Relaxed structures from a DFT study of these cases:
- Re on Ti's site in TiSi2 (Fddd)
- Re on Si's site in TiSi2 (Fddd)

They can include metastable forms and reference structures, such as a clean host or a free molecule. Learned potentials proposed many of the starting structures, and made any amorphous part.

A periodic cell (ReSi128Ti63), relaxed in r2SCAN:
192
Lattice="9.5576 8.2293 8.5228 -9.5576 -8.2293 8.5228 9.5576 -8.2293 -8.5228" pbc="T T T"
Si 8.364 -8.946 -6.394
Si 4.777 -11.005 -4.255
Si 7.169 -9.563 -4.261
Ti 9.558 -8.222 -4.261
Si 7.168 -6.887 -4.267
Si 4.784 -5.448 -4.263
Si 9.563 -5.44 -4.255
Ti 11.945 -4.119 -4.259
Si 3.586 -13.068 -2.127
Ti 3.576 -10.282 -2.121
Si 5.973 -8.948 -2.136
Si 3.587 -7.504 -2.136
Si 8.362 -7.507 -2.13
Ti 5.976 -6.172 -2.132
Ti 10.755 -6.173 -2.129
Si 3.589 -4.833 -2.134
Si 8.361 -4.839 -2.135
Si 13.145 -4.84 -2.125
Si 5.98 -3.393 -2.137
Si 10.76 -3.391 -2.134
Si 2.384 -13.669 -0.006
Ti 0.002 -12.348 -0.002
Ti 4.764 -12.334 0.013
Si 2.395 -11.046 0.022
Si 4.777 -9.569 -0.005
Si -0.005 -9.527 0.022
Ti 2.388 -8.225 -0.002
Ti 7.163 -8.229 -0.001
Si 0.006 -6.904 -0.006
Si 4.777 -6.887 -0.007
Si 9.557 -6.894 0
Si 11.947 -5.453 0.001
Si 2.394 -5.446 -0.006
Si 7.169 -5.448 -0.001
Ti 0.001 -4.122 0
Ti 4.781 -4.111 -0.004
Ti 9.559 -4.114 -0.004
Si 2.39 -2.776 -0.001
Si 7.17 -2.776 -0.007
Si 11.952 -2.78 0.002
Si 4.778 -1.333 0
Si 9.552 -1.334 0.002
Si 14.335 -1.339 -0.007
Ti 7.166 0.002 0.004
Ti 16.724 -0.004 -0.004
Ti -1.186 -14.39 2.126
Si 1.195 -13.056 2.131
Si -1.204 -11.632 2.112
Si 3.594 -11.632 2.149
Re 1.195 -10.287 2.131
Ti 5.962 -10.287 2.131
Si 8.359 -8.951 2.13
Si -1.204 -8.941 2.149
Si 3.594 -8.941 2.112
Si 1.195 -7.517 2.131
Si 5.973 -7.503 2.13
Ti -1.186 -6.184 2.135
Ti 3.576 -6.184 2.126
Ti 8.361 -6.173 2.13
Si 1.195 -4.825 2.131
Si 5.97 -4.838 2.127
Si 10.752 -4.834 2.131
Si -1.194 -3.398 2.133
Si 3.583 -3.398 2.129
Si 8.363 -3.396 2.128
Si 13.142 -3.396 2.133
Ti 1.195 -2.057 2.131
Ti 5.974 -2.057 2.131
Ti 10.752 -2.057 2.131
Ti 15.531 -2.057 2.131
Si 3.583 -0.716 2.133
Si 8.363 -0.719 2.133
Si 13.142 -0.719 2.128
Si 1.195 0.71 2.131
Si 5.97 0.724 2.134
Si 10.752 0.719 2.131
Si 15.534 0.724 2.127
Ti 8.361 2.058 2.131
Ti 13.144 2.058 2.13
Ti -2.374 -12.334 4.249
Si -0.005 -11.046 4.239
Si 2.395 -9.527 4.239
Ti 4.764 -8.24 4.249
Si 4.777 -11.004 4.266
Si -2.387 -9.569 4.266
Si 7.166 -9.567 4.258
Ti -4.773 -8.229 4.263
Ti 0.002 -8.225 4.264
Si -2.388 -6.887 4.268
Si 2.384 -6.904 4.268
Si 7.163 -6.895 4.259
Si 4.779 -5.457 4.256
Si 9.558 -5.453 4.26
Si -4.78 -5.448 4.263
Si -0.004 -5.446 4.267
Ti -2.392 -4.111 4.266
Ti 2.388 -4.122 4.261
Ti 7.166 -4.116 4.258
Ti 11.946 -4.114 4.265
Si -0.001 -2.776 4.262
Si 4.778 -2.781 4.262
Si 9.552 -2.78 4.26
Si 2.39 -1.338 4.262
Si 7.17 -1.339 4.268
Si 11.952 -1.334 4.26
Ti 4.781 -0.004 4.266
Ti 9.559 -0.001 4.265
Ti 14.338 0.002 4.258
Si 2.394 1.331 4.267
Si 7.169 1.333 4.263
Si 11.947 1.339 4.26
Si 4.777 2.773 4.268
Si 9.557 2.779 4.262
Ti 7.163 4.114 4.263
Ti 11.947 4.115 4.26
Ti -5.971 -10.286 6.39
Ti -1.186 -10.282 6.383
Ti 3.576 -10.291 6.383
Si 1.187 -8.952 6.389
Si 5.967 -8.951 6.386
Si -3.584 -8.948 6.397
Si -5.973 -7.507 6.391
Si -1.198 -7.504 6.398
Si 3.586 -7.505 6.388
Si 8.358 -7.511 6.388
Ti -3.587 -6.172 6.394
Ti 1.192 -6.171 6.393
Ti 5.971 -6.172 6.391
Ti 10.749 -6.173 6.391
Si -1.199 -4.833 6.396
Si 3.585 -4.837 6.393
Si 8.36 -4.84 6.387
Si -3.59 -3.393 6.399
Si 1.196 -3.392 6.394
Si 5.974 -3.396 6.387
Si 10.745 -3.391 6.395
Ti -1.197 -2.057 6.394
Ti 3.587 -2.058 6.394
Ti 8.371 -2.062 6.401
Si 1.193 -0.722 6.394
Si 5.98 -0.722 6.399
Si 10.76 -0.723 6.395
Si 3.589 0.718 6.396
Si 8.361 0.724 6.396
Ti 5.976 2.057 6.394
Ti 10.755 2.058 6.391
Si 8.362 3.392 6.391
Si 5.973 4.833 6.397
Si 10.751 4.837 6.391
Ti 8.36 6.171 6.39
Ti -7.169 -8.222 8.523
Ti 2.388 -8.23 8.519
Si -4.778 -6.887 8.529
Si 0 -6.891 8.524
Si 4.778 -6.896 8.521
Si 9.553 -6.898 8.517
Si 2.39 -5.45 8.523
Si 7.17 -5.457 8.516
Si -2.395 -5.448 8.525
Ti 0 -4.114 8.524
Ti 4.784 -4.115 8.522
Si -2.392 -2.777 8.527
Si 2.391 -2.779 8.524
Si 7.17 -2.775 8.518
Si -0.001 -1.336 8.524
Si 4.781 -1.337 8.527
Ti 2.39 -0.001 8.524
Ti 7.183 -0.01 8.536
Si 4.784 1.334 8.525
Si 7.168 2.773 8.529
Ti 4.781 4.113 8.527
Si 7.169 5.448 8.523
Si 9.557 6.891 8.522
Ti -5.982 -6.16 10.658
Si -3.584 -4.841 10.654
Si 1.195 -4.836 10.654
Si 5.974 -4.841 10.653
Si -1.199 -3.393 10.654
Si 3.588 -3.393 10.653
Ti 1.195 -2.057 10.654
Ti 5.985 -2.057 10.654
Si 3.588 -0.722 10.654
Si 1.195 0.721 10.654
Si 5.974 0.726 10.654
Ti 3.586 2.057 10.654
Si 5.977 3.391 10.657
Si -0.001 -2.779 12.783
Si 4.781 -2.777 12.78
Si 2.391 -1.336 12.783
Ti 0 -0.001 12.783
Si 2.39 1.335 12.784
Si 1.196 -0.722 14.914

A periodic cell (ReSi127Ti64), relaxed in r2SCAN:
192
Lattice="9.5576 8.2293 8.5228 -9.5576 -8.2293 8.5228 9.5576 -8.2293 -8.5228" pbc="T T T"
Si 8.371 -8.936 -6.37
Ti 8.371 -6.203 -6.392
Ti 4.776 -8.228 -4.259
Si 9.562 -5.457 -4.25
Ti 7.167 -4.112 -4.257
Si 7.16 -9.57 -4.249
Ti 9.524 -8.209 -4.185
Si 7.156 -6.892 -4.245
Si 3.59 -13.056 -2.138
Ti 3.584 -10.286 -2.13
Si 5.963 -8.942 -2.119
Si 3.58 -7.505 -2.128
Si 8.342 -7.488 -2.084
Ti 5.966 -6.164 -2.125
Ti 10.741 -6.167 -2.105
Si 3.584 -4.831 -2.134
Si 8.357 -4.827 -2.124
Si 13.13 -4.835 -2.131
Si 5.974 -3.389 -2.128
Si 10.748 -3.393 -2.129
Ti 8.363 -2.056 -2.131
Ti 13.139 -2.059 -2.134
Si 0.06 -15.1 0.006
Si 2.385 -13.686 -0.011
Ti 0.008 -12.341 0.005
Si 2.387 -11.006 -0.001
Si 0.002 -9.566 0.001
Si 4.774 -9.569 0.005
Ti 2.388 -8.232 0.001
Ti 7.161 -8.235 0.015
Si 0.002 -6.892 -0.002
Si 4.777 -6.899 0.004
Si 9.556 -6.891 0.018
Si 2.394 -5.451 -0.001
Si 7.167 -5.452 0.005
Si 11.947 -5.448 0.008
Ti 0 -4.102 0
Ti 4.783 -4.118 -0.001
Ti 9.555 -4.115 0.004
Si 2.413 -2.798 -0.026
Si 7.171 -2.777 0.004
Si 11.944 -2.775 -0.002
Si 0.027 -1.298 0.011
Si 4.787 -1.34 -0.013
Si 9.559 -1.335 -0.001
Si 14.333 -1.337 0
Ti 11.947 0.001 0.001
Ti 16.726 -0.007 -0.003
Si 1.195 -13.225 2.131
Si -1.181 -11.641 2.136
Si 3.57 -11.641 2.126
Ti 1.195 -10.292 2.131
Ti 5.97 -10.292 2.135
Si -1.192 -8.953 2.128
Si 3.581 -8.953 2.134
Si 8.36 -8.95 2.137
Si 1.195 -7.516 2.131
Si 5.972 -7.507 2.139
Ti -1.195 -6.175 2.129
Ti 3.584 -6.175 2.133
Ti 8.359 -6.171 2.134
Si 1.195 -4.864 2.131
Si 5.975 -4.836 2.132
Si 10.752 -4.831 2.131
Si -1.215 -3.379 2.132
Si 3.604 -3.379 2.129
Si 8.364 -3.394 2.135
Si 13.141 -3.394 2.126
Ti 1.195 -2.119 2.131
Ti 5.967 -2.05 2.132
Ti 10.752 -2.053 2.131
Ti 15.537 -2.05 2.13
Si 3.576 -0.707 2.108
Si 8.365 -0.72 2.129
Si 13.14 -0.72 2.132
Re 1.195 0.452 2.131
Si 5.97 0.714 2.125
Si 10.752 0.721 2.131
Si 15.535 0.714 2.136
Ti 3.576 2.027 2.131
Ti 13.141 2.059 2.131
Ti 2.382 -12.341 4.256
Si -4.773 -11.012 4.255
Si 0.002 -11.006 4.262
Si 4.771 -11.011 4.257
Si -2.385 -9.569 4.256
Si 2.387 -9.566 4.26
Si 7.168 -9.568 4.267
Ti 0.001 -8.232 4.261
Ti 4.776 -8.228 4.264
Ti 9.555 -8.225 4.256
Si -2.388 -6.899 4.257
Si 2.387 -6.892 4.263
Si 7.17 -6.894 4.265
Si -0.004 -5.451 4.262
Si 4.78 -5.45 4.263
Si 9.558 -5.448 4.253
Ti -2.393 -4.118 4.263
Ti 2.39 -4.102 4.261
Ti 7.169 -4.116 4.265
Ti 11.95 -4.115 4.257
Si -0.024 -2.798 4.287
Si 4.791 -2.787 4.268
Si 9.56 -2.775 4.263
Si 14.334 -2.777 4.257
Si 2.362 -1.298 4.251
Si 7.172 -1.337 4.261
Si 11.946 -1.335 4.262
Ti 4.779 -0.007 4.265
Ti 9.557 0.001 4.261
Si 7.166 1.337 4.258
Si 11.945 1.338 4.262
Si 2.33 1.359 4.256
Si 4.767 2.77 4.263
Si 9.556 2.779 4.261
Si 14.334 2.779 4.261
Ti 7.164 4.111 4.259
Si -5.952 -7.488 6.345
Ti -5.969 -10.281 6.375
Si -3.574 -8.942 6.381
Si 1.196 -8.949 6.392
Si 5.971 -8.949 6.395
Si -1.191 -7.505 6.39
Si 3.586 -7.506 6.395
Si 8.378 -7.5 6.397
Ti -3.577 -6.164 6.386
Ti 1.197 -6.168 6.392
Ti 5.979 -6.174 6.396
Ti 10.763 -6.167 6.366
Si -1.195 -4.831 6.395
Si 3.584 -4.832 6.392
Si 8.374 -4.835 6.392
Si -3.584 -3.389 6.389
Si 1.197 -3.387 6.397
Si 5.977 -3.395 6.396
Si 10.757 -3.393 6.39
Ti -1.199 -2.052 6.41
Ti 8.365 -2.059 6.395
Ti 3.58 -2.048 6.382
Si 1.198 -0.719 6.42
Si 5.976 -0.72 6.389
Si 10.751 -0.719 6.392
Si 3.569 0.729 6.387
Si 8.361 0.723 6.389
Ti 5.968 2.055 6.389
Ti 10.75 2.062 6.392
Si 8.363 3.397 6.392
Si 5.97 4.834 6.388
Si 10.75 4.843 6.387
Ti 8.367 6.181 6.402
Ti -7.135 -8.209 8.447
Ti -2.387 -8.228 8.521
Si -4.766 -6.892 8.507
Si 0.002 -6.891 8.522
Si 4.781 -6.892 8.526
Si 2.391 -5.45 8.523
Si 7.18 -5.459 8.521
Si -2.387 -5.45 8.523
Ti -4.778 -4.112 8.518
Ti 0.001 -4.11 8.524
Ti 4.783 -4.118 8.525
Si -2.395 -2.782 8.529
Si 2.396 -2.775 8.524
Si 7.176 -2.781 8.527
Si -0.003 -1.336 8.536
Si 4.779 -1.339 8.518
Ti 2.392 0.004 8.528
Ti 7.171 0.002 8.52
Si 4.777 1.335 8.519
Si 7.167 2.779 8.521
Ti 4.778 4.114 8.519
Si 7.156 5.442 8.517
Ti 5.977 -2.062 10.649
Si 3.587 -0.721 10.647
Si 5.975 0.723 10.645
Ti 3.588 2.059 10.65
Ti -1.194 -6.17 10.653
Si -3.595 -4.845 10.655
Si 1.195 -4.835 10.654
Si 5.984 -4.845 10.652
Si -1.199 -3.398 10.654
Si 3.588 -3.398 10.653
Ti 1.195 -2.06 10.654
Si 1.195 0.715 10.654
Si 5.972 3.393 10.652
Ti 2.389 -4.11 12.783
Si -0.007 -2.775 12.783
Si 2.392 -1.336 12.771
Ti 4.786 -0.006 12.769
Si 2.391 1.338 12.766
Si 4.78 2.777 12.779
Si 1.192 -0.719 14.887
